Relaxed structures from a DFT study of CH3CH2CHC adsorbed on Al-terminated θ-CuAl2(001)

They can include metastable forms and reference structures, such as a clean host or a free molecule. Learned potentials proposed many of the starting structures, and made any amorphous part.

A slab (Al64C4Cu24H6), relaxed in rev-vdW-DF2 with the first 48 atoms held:
98
Lattice="12.0884 0 0 0 12.0884 0 0 0 25" pbc="T T F"
Al 3.979 0.957 6
Al 10.023 0.957 6
Al 0.957 2.065 6
Al 7.001 2.065 6
Al 5.088 3.979 6
Al 11.132 3.979 6
Al 2.065 5.088 6
Al 8.11 5.088 6
Al 3.979 7.001 6
Al 10.023 7.001 6
Al 0.957 8.11 6
Al 7.001 8.11 6
Al 5.088 10.023 6
Al 11.132 10.023 6
Al 2.065 11.132 6
Al 8.11 11.132 6
Cu 0 0 7.218
Cu 6.044 0 7.218
Cu 3.022 3.022 7.218
Cu 9.066 3.022 7.218
Cu 0 6.044 7.218
Cu 6.044 6.044 7.218
Cu 3.022 9.066 7.218
Cu 9.066 9.066 7.218
Al 2.065 0.957 8.435
Al 8.11 0.957 8.435
Al 5.088 2.065 8.435
Al 11.132 2.065 8.435
Al 0.957 3.979 8.435
Al 7.001 3.979 8.435
Al 3.979 5.088 8.435
Al 10.023 5.088 8.435
Al 2.065 7.001 8.435
Al 8.11 7.001 8.435
Al 5.088 8.11 8.435
Al 11.132 8.11 8.435
Al 0.957 10.023 8.435
Al 7.001 10.023 8.435
Al 3.979 11.132 8.435
Al 10.023 11.132 8.435
Cu 0 0 9.653
Cu 6.044 0 9.653
Cu 3.022 3.022 9.653
Cu 9.066 3.022 9.653
Cu 0 6.044 9.653
Cu 6.044 6.044 9.653
Cu 3.022 9.066 9.653
Cu 9.066 9.066 9.653
Al 3.945 0.918 10.843
Al 10.015 0.938 10.814
Al 0.958 2.069 10.808
Al 6.992 2.076 10.814
Al 5.095 3.974 10.823
Al 11.15 3.974 10.819
Al 2.065 5.084 10.831
Al 8.132 5.11 10.806
Al 3.961 6.971 10.807
Al 0.957 8.127 10.784
Al 7.008 8.118 10.827
Al 5.107 10.01 10.774
Al 11.156 10.022 10.79
Al 8.117 11.14 10.822
Al 10.04 7.015 10.871
Al 2.053 11.116 10.876
Cu 6.009 -0.001 12.143
Cu 9.078 3.014 12.112
Cu 6.038 6.053 12.121
Cu 12.083 6.082 12.148
Cu 3.036 9.033 12.075
Cu 0.005 12.081 12.098
Cu 3.027 2.996 12.151
Cu 9.131 9.062 12.159
Al 8.127 0.931 13.109
Al 11.159 2.07 13.107
Al 5.191 2.163 13.054
Al 0.913 3.95 13.116
Al 7.035 4.006 13.133
Al 3.929 5.135 13.108
Al 9.989 5.105 13.11
Al 2.076 7.004 13.13
Al 8.137 6.967 13.117
Al 5.12 8.136 13.096
Al 11.433 8.387 13.069
Al 7.007 9.991 13.107
Al 10.008 11.184 13.109
Al 2.051 0.969 13.152
Al 4.146 10.904 13.231
Al 1.249 10.269 13.427
C 2.499 11.546 14.383
H 4.32 1.239 15.399
C 3.441 11.367 15.401
H 6.258 11.745 15.781
H 3.476 10.399 15.933
C 4.223 0.372 16.083
C 5.592 12.032 16.609
H 3.604 0.741 16.925
H 6.075 0.758 17.168
H 5.501 11.165 17.282

A slab (Al64C4Cu24H6), relaxed in rev-vdW-DF2 with the first 48 atoms held:
98
Lattice="12.0884 0 0 0 12.0884 0 0 0 25" pbc="T T F"
Al 3.979 0.957 6
Al 10.023 0.957 6
Al 0.957 2.065 6
Al 7.001 2.065 6
Al 5.088 3.979 6
Al 11.132 3.979 6
Al 2.065 5.088 6
Al 8.11 5.088 6
Al 3.979 7.001 6
Al 10.023 7.001 6
Al 0.957 8.11 6
Al 7.001 8.11 6
Al 5.088 10.023 6
Al 11.132 10.023 6
Al 2.065 11.132 6
Al 8.11 11.132 6
Cu 0 0 7.218
Cu 6.044 0 7.218
Cu 3.022 3.022 7.218
Cu 9.066 3.022 7.218
Cu 0 6.044 7.218
Cu 6.044 6.044 7.218
Cu 3.022 9.066 7.218
Cu 9.066 9.066 7.218
Al 2.065 0.957 8.435
Al 8.11 0.957 8.435
Al 5.088 2.065 8.435
Al 11.132 2.065 8.435
Al 0.957 3.979 8.435
Al 7.001 3.979 8.435
Al 3.979 5.088 8.435
Al 10.023 5.088 8.435
Al 2.065 7.001 8.435
Al 8.11 7.001 8.435
Al 5.088 8.11 8.435
Al 11.132 8.11 8.435
Al 0.957 10.023 8.435
Al 7.001 10.023 8.435
Al 3.979 11.132 8.435
Al 10.023 11.132 8.435
Cu 0 0 9.653
Cu 6.044 0 9.653
Cu 3.022 3.022 9.653
Cu 9.066 3.022 9.653
Cu 0 6.044 9.653
Cu 6.044 6.044 9.653
Cu 3.022 9.066 9.653
Cu 9.066 9.066 9.653
Al 10.013 0.949 10.829
Al 3.989 0.956 10.8
Al 0.933 2.091 10.806
Al 6.965 2.089 10.848
Al 11.132 3.98 10.825
Al 2.086 5.094 10.787
Al 8.12 5.089 10.8
Al 3.976 6.982 10.791
Al 10.02 6.983 10.823
Al 6.98 8.123 10.812
Al 5.09 10.016 10.823
Al 11.148 10.008 10.807
Al 2.088 11.141 10.824
Al 8.119 11.139 10.827
Al 5.084 3.975 10.863
Al 0.959 8.11 10.851
Cu 0.008 0.012 12.118
Cu 6.058 0.005 12.143
Cu 3.014 3.017 12.086
Cu 9.051 3.007 12.149
Cu 6.044 6.043 12.092
Cu 0.038 6.053 12.145
Cu 9.056 9.052 12.117
Cu 3.015 9.025 12.152
Al 2.089 0.926 13.083
Al 8.194 0.864 13.098
Al 11.194 2.126 13.104
Al 0.98 3.975 13.124
Al 7.036 4.001 13.111
Al 10.013 5.115 13.119
Al 2.285 6.776 13.057
Al 8.133 6.956 13.094
Al 5.102 8.085 13.129
Al 11.153 8.147 13.107
Al 0.917 10.002 13.109
Al 6.951 9.958 13.101
Al 3.951 11.127 13.116
Al 10.042 11.109 13.127
Al 4.876 1.829 13.265
Al 4.169 4.885 13.339
C 5.6 3.34 14.33
C 4.994 4.041 15.364
H 3.282 2.785 15.669
H 5.46 4.971 15.742
H 2.472 5.139 16.166
C 3.9 3.493 16.252
C 3.028 4.556 16.918
H 4.392 2.882 17.034
H 3.639 5.262 17.5
H 2.3 4.097 17.601

A slab (Al64C4Cu24H6), relaxed in rev-vdW-DF2 with the first 48 atoms held:
98
Lattice="12.0884 0 0 0 12.0884 0 0 0 25" pbc="T T F"
Al 3.979 0.957 6
Al 10.023 0.957 6
Al 0.957 2.065 6
Al 7.001 2.065 6
Al 5.088 3.979 6
Al 11.132 3.979 6
Al 2.065 5.088 6
Al 8.11 5.088 6
Al 3.979 7.001 6
Al 10.023 7.001 6
Al 0.957 8.11 6
Al 7.001 8.11 6
Al 5.088 10.023 6
Al 11.132 10.023 6
Al 2.065 11.132 6
Al 8.11 11.132 6
Cu 0 0 7.218
Cu 6.044 0 7.218
Cu 3.022 3.022 7.218
Cu 9.066 3.022 7.218
Cu 0 6.044 7.218
Cu 6.044 6.044 7.218
Cu 3.022 9.066 7.218
Cu 9.066 9.066 7.218
Al 2.065 0.957 8.435
Al 8.11 0.957 8.435
Al 5.088 2.065 8.435
Al 11.132 2.065 8.435
Al 0.957 3.979 8.435
Al 7.001 3.979 8.435
Al 3.979 5.088 8.435
Al 10.023 5.088 8.435
Al 2.065 7.001 8.435
Al 8.11 7.001 8.435
Al 5.088 8.11 8.435
Al 11.132 8.11 8.435
Al 0.957 10.023 8.435
Al 7.001 10.023 8.435
Al 3.979 11.132 8.435
Al 10.023 11.132 8.435
Cu 0 0 9.653
Cu 6.044 0 9.653
Cu 3.022 3.022 9.653
Cu 9.066 3.022 9.653
Cu 0 6.044 9.653
Cu 6.044 6.044 9.653
Cu 3.022 9.066 9.653
Cu 9.066 9.066 9.653
Al 10.015 0.949 10.822
Al 0.939 2.077 10.776
Al 6.976 2.066 10.79
Al 5.087 3.961 10.785
Al 11.125 3.968 10.828
Al 2.084 5.12 10.806
Al 3.98 7.006 10.831
Al 10 6.979 10.807
Al 0.95 8.114 10.822
Al 6.983 8.113 10.818
Al 5.087 10.018 10.81
Al 11.14 10.012 10.815
Al 2.096 11.17 10.839
Al 8.116 11.15 10.814
Al 3.989 0.974 10.872
Al 8.093 5.074 10.871
Cu 0.035 0.003 12.143
Cu 6.034 0.007 12.1
Cu 3.006 3.059 12.073
Cu 0.005 6.035 12.122
Cu 6.051 6.006 12.147
Cu 9.055 9.077 12.112
Cu 9.002 3.026 12.16
Cu 3.019 9.094 12.153
Al 8.118 0.906 13.11
Al 11.12 2.091 13.116
Al 6.703 3.703 13.07
Al 0.92 3.955 13.095
Al 3.969 5.086 13.129
Al 9.993 5.123 13.116
Al 2.115 6.955 13.109
Al 8.143 6.987 13.111
Al 5.132 8.136 13.118
Al 11.098 8.083 13.132
Al 0.855 9.924 13.052
Al 6.971 10.018 13.108
Al 3.964 11.144 13.136
Al 10.003 11.162 13.109
Al 1.869 1.215 13.252
Al 4.795 1.826 13.423
C 3.535 0.564 14.378
H 1.536 10.968 15.319
C 2.58 0.761 15.385
H 2.573 1.719 15.933
C 1.802 11.748 16.061
H 0.854 0.051 16.467
H 3.552 10.664 16.772
C 2.626 11.095 17.181
H 2.053 10.293 17.669
H 2.905 11.833 17.948

A slab (Al64C4Cu24H6), relaxed in rev-vdW-DF2 with the first 48 atoms held:
98
Lattice="12.0884 0 0 0 12.0884 0 0 0 25" pbc="T T F"
Al 3.979 0.957 6
Al 10.023 0.957 6
Al 0.957 2.065 6
Al 7.001 2.065 6
Al 5.088 3.979 6
Al 11.132 3.979 6
Al 2.065 5.088 6
Al 8.11 5.088 6
Al 3.979 7.001 6
Al 10.023 7.001 6
Al 0.957 8.11 6
Al 7.001 8.11 6
Al 5.088 10.023 6
Al 11.132 10.023 6
Al 2.065 11.132 6
Al 8.11 11.132 6
Cu 0 0 7.218
Cu 6.044 0 7.218
Cu 3.022 3.022 7.218
Cu 9.066 3.022 7.218
Cu 0 6.044 7.218
Cu 6.044 6.044 7.218
Cu 3.022 9.066 7.218
Cu 9.066 9.066 7.218
Al 2.065 0.957 8.435
Al 8.11 0.957 8.435
Al 5.088 2.065 8.435
Al 11.132 2.065 8.435
Al 0.957 3.979 8.435
Al 7.001 3.979 8.435
Al 3.979 5.088 8.435
Al 10.023 5.088 8.435
Al 2.065 7.001 8.435
Al 8.11 7.001 8.435
Al 5.088 8.11 8.435
Al 11.132 8.11 8.435
Al 0.957 10.023 8.435
Al 7.001 10.023 8.435
Al 3.979 11.132 8.435
Al 10.023 11.132 8.435
Cu 0 0 9.653
Cu 6.044 0 9.653
Cu 3.022 3.022 9.653
Cu 9.066 3.022 9.653
Cu 0 6.044 9.653
Cu 6.044 6.044 9.653
Cu 3.022 9.066 9.653
Cu 9.066 9.066 9.653
Al 3.964 0.94 10.807
Al 10.025 0.955 10.824
Al 0.939 2.069 10.823
Al 6.994 2.074 10.831
Al 5.094 3.969 10.826
Al 11.133 3.968 10.799
Al 2.078 5.108 10.812
Al 8.133 5.123 10.848
Al 3.971 6.998 10.822
Al 0.937 8.113 10.794
Al 6.999 8.1 10.798
Al 5.096 10.001 10.825
Al 11.138 10.003 10.788
Al 8.135 11.155 10.805
Al 10.02 7.005 10.866
Al 2.066 11.129 10.851
Cu 3.007 3.032 12.117
Cu 9.05 3.035 12.149
Cu 6.048 6.03 12.142
Cu 12.085 6.046 12.094
Cu 9.06 9.073 12.085
Cu 0.01 12.051 12.144
Cu 6.057 12.08 12.119
Cu 2.979 9.073 12.153
Al 2.103 0.935 13.107
Al 8.177 0.887 13.101
Al 5.064 2.047 13.127
Al 11.159 2.077 13.118
Al 6.908 3.895 13.098
Al 0.911 3.956 13.095
Al 3.916 5.135 13.103
Al 10.043 5.05 13.107
Al 2.044 6.984 13.128
Al 5.081 8.135 13.117
Al 0.733 9.809 13.065
Al 6.968 9.997 13.081
Al 10.027 11.1 13.13
Al 3.958 11.171 13.11
Al 7.87 7.213 13.26
Al 10.93 7.925 13.345
C 9.379 6.485 14.327
C 10.078 7.094 15.359
H 8.889 8.863 15.62
H 11 6.625 15.749
C 9.504 8.182 16.237
H 10.314 8.783 16.682
H 7.794 7.011 16.913
C 8.627 7.583 17.349
H 9.208 6.901 17.987
H 8.209 8.375 17.986

A slab (Al64C4Cu24H6), relaxed in rev-vdW-DF2 with the first 48 atoms held:
98
Lattice="12.0884 0 0 0 12.0884 0 0 0 25" pbc="T T F"
Al 3.979 0.957 6
Al 10.023 0.957 6
Al 0.957 2.065 6
Al 7.001 2.065 6
Al 5.088 3.979 6
Al 11.132 3.979 6
Al 2.065 5.088 6
Al 8.11 5.088 6
Al 3.979 7.001 6
Al 10.023 7.001 6
Al 0.957 8.11 6
Al 7.001 8.11 6
Al 5.088 10.023 6
Al 11.132 10.023 6
Al 2.065 11.132 6
Al 8.11 11.132 6
Cu 0 0 7.218
Cu 6.044 0 7.218
Cu 3.022 3.022 7.218
Cu 9.066 3.022 7.218
Cu 0 6.044 7.218
Cu 6.044 6.044 7.218
Cu 3.022 9.066 7.218
Cu 9.066 9.066 7.218
Al 2.065 0.957 8.435
Al 8.11 0.957 8.435
Al 5.088 2.065 8.435
Al 11.132 2.065 8.435
Al 0.957 3.979 8.435
Al 7.001 3.979 8.435
Al 3.979 5.088 8.435
Al 10.023 5.088 8.435
Al 2.065 7.001 8.435
Al 8.11 7.001 8.435
Al 5.088 8.11 8.435
Al 11.132 8.11 8.435
Al 0.957 10.023 8.435
Al 7.001 10.023 8.435
Al 3.979 11.132 8.435
Al 10.023 11.132 8.435
Cu 0 0 9.653
Cu 6.044 0 9.653
Cu 3.022 3.022 9.653
Cu 9.066 3.022 9.653
Cu 0 6.044 9.653
Cu 6.044 6.044 9.653
Cu 3.022 9.066 9.653
Cu 9.066 9.066 9.653
Al 10.003 0.926 10.807
Al 0.968 2.073 10.828
Al 7 2.085 10.786
Al 5.113 3.978 10.79
Al 11.158 3.962 10.767
Al 2.079 5.095 10.821
Al 3.975 6.983 10.816
Al 9.998 6.962 10.827
Al 0.948 8.119 10.821
Al 6.995 8.121 10.807
Al 5.102 10.024 10.818
Al 11.136 10.014 10.829
Al 8.107 11.13 10.83
Al 2.087 11.154 10.807
Al 3.994 0.97 10.87
Al 8.097 5.067 10.867
Cu 6.035 0.04 12.145
Cu 12.082 0.007 12.123
Cu 9.081 2.993 12.079
Cu 6.06 6.04 12.101
Cu 12.072 6.047 12.139
Cu 3.032 9.057 12.113
Cu 3.089 3.017 12.158
Cu 9.07 9.041 12.155
Al 2.092 0.923 13.12
Al 8.113 0.963 13.127
Al 11.176 2.096 13.081
Al 5.378 2.335 13.072
Al 0.976 3.955 13.111
Al 3.986 5.129 13.115
Al 2.104 6.964 13.106
Al 8.163 6.959 13.087
Al 5.12 8.12 13.106
Al 11.223 8.193 13.078
Al 0.981 10.04 13.126
Al 6.955 10.004 13.117
Al 3.944 11.149 13.111
Al 9.965 11.185 13.105
Al 10.227 4.855 13.218
Al 7.276 4.21 13.433
C 8.569 5.461 14.362
C 9.495 5.305 15.393
H 10.18 6.132 15.654
H 9.056 3.272 15.896
H 11.559 3.534 16.233
C 9.48 4.169 16.382
C 10.843 3.863 17.003
H 8.764 4.44 17.183
H 11.264 4.754 17.493
H 10.764 3.068 17.758
